Relaxed surfaces of Ca2PdAu (P4/mmm)

Miller indices refer to the conventional cell with roughly a = 3.6 Å, c = 7.1 Å. A slab's termination, or an adsorbate's site, needn't be the most stable one. Unless it was free, the lattice is the bulk crystal's, which may come from another functional.

A (110) slab with OH added as an adsorbate (Au3Ca6HOPd3), relaxed in RPBE with the first 8 atoms held:
14
Lattice="5.1689 0 0 0 7.2933 0 0 0 20.1889" pbc="T T F"
Ca 0 1.772 6.273
Ca 0 5.521 6.273
Au 2.584 3.647 6.371
Pd 2.584 0 6.475
Pd 0 0 8.844
Ca 2.584 1.767 8.844
Au 0 3.647 8.844
Ca 2.584 5.526 8.844
Au 2.589 3.647 11.098
Pd 2.642 0 11.199
Ca 0.037 1.873 11.708
Ca 0.037 5.42 11.708
O 5.083 3.647 13.114
H 4.441 3.647 13.841

A (110) slab with H2O added as an adsorbate (Au3Ca6H2OPd3), relaxed in RPBE with the first 8 atoms held:
15
Lattice="5.1689 0 0 0 7.2933 0 0 0 20.1889" pbc="T T F"
Ca 0 1.772 6.273
Ca 0 5.521 6.273
Au 2.584 3.647 6.371
Pd 2.584 0 6.475
Pd 0 0 8.844
Ca 2.584 1.767 8.844
Au 0 3.647 8.844
Ca 2.584 5.526 8.844
Pd 2.521 7.231 11.194
Au 2.551 3.719 11.304
Ca 5.148 5.542 11.407
Ca 0.008 1.784 11.515
H 3.5 0.809 13.355
O 4.187 1.406 13.766
H 3.666 2.19 14.025

A (110) slab with H2O added as an adsorbate (Au3Ca6H2OPd3), relaxed in RPBE with the first 8 atoms held:
15
Lattice="5.1689 0 0 0 7.2933 0 0 0 20.1889" pbc="T T F"
Ca 0 1.772 6.273
Ca 0 5.521 6.273
Au 2.584 3.647 6.371
Pd 2.584 0 6.475
Pd 0 0 8.844
Ca 2.584 1.767 8.844
Au 0 3.647 8.844
Ca 2.584 5.526 8.844
Pd 2.6 -0.001 11.239
Au 2.698 3.647 11.191
Ca 0.015 1.779 11.489
Ca 0.015 5.512 11.49
H 1.426 3.643 13.233
O 0.447 3.643 13.446
H 0.361 3.64 14.419
